Relaxed crystal structures

La3Ag3Bi4 (I-43d), relaxed in r2SCAN:
{"group": "I-43d", "cell": {"a": 10.416}, "sites": [["La", "12a", 0.375, 0, 0.25], ["Ag", "12b", 0.875, 0, 0.25], ["Bi", "16c", 0.0843, 0.0843, 0.0843]]}

LaBi3Te6 (P21/m), relaxed in r2SCAN:
{"group": "P2_1/m", "cell": {"a": 13.234, "b": 4.436, "c": 13.344, "beta": 110.32}, "sites": [["La", "2e", 0.1953, 0.25, 0.0421], ["Bi", "2e", 0.3429, 0.25, 0.4474], ["Bi", "2e", 0.6049, 0.25, 0.1485], ["Bi", "2e", 0.9568, 0.25, 0.7001], ["Te", "2e", 0.1212, 0.25, 0.4681], ["Te", "2e", 0.2337, 0.25, 0.8008], ["Te", "2e", 0.5676, 0.25, 0.3914], ["Te", "2e", 0.6021, 0.25, 0.9246], ["Te", "2e", 0.7561, 0.25, 0.751], ["Te", "2e", 0.972, 0.25, 0.1062]]}

LaBi3Te6 (R3m), relaxed in r2SCAN:
{"group": "R3m", "cell": {"a": 4.48, "c": 64.524}, "sites": [["La", "3a", 0, 0, 0.8014], ["Bi", "3a", 0, 0, 0.2002], ["Bi", "3a", 0, 0, 0.3012], ["Bi", "3a", 0, 0, 0.6975], ["Te", "3a", 0, 0, -0.0012], ["Te", "3a", 0, 0, 0.1082], ["Te", "3a", 0, 0, 0.3899], ["Te", "3a", 0, 0, 0.501], ["Te", "3a", 0, 0, 0.6084], ["Te", "3a", 0, 0, 0.8924]]}
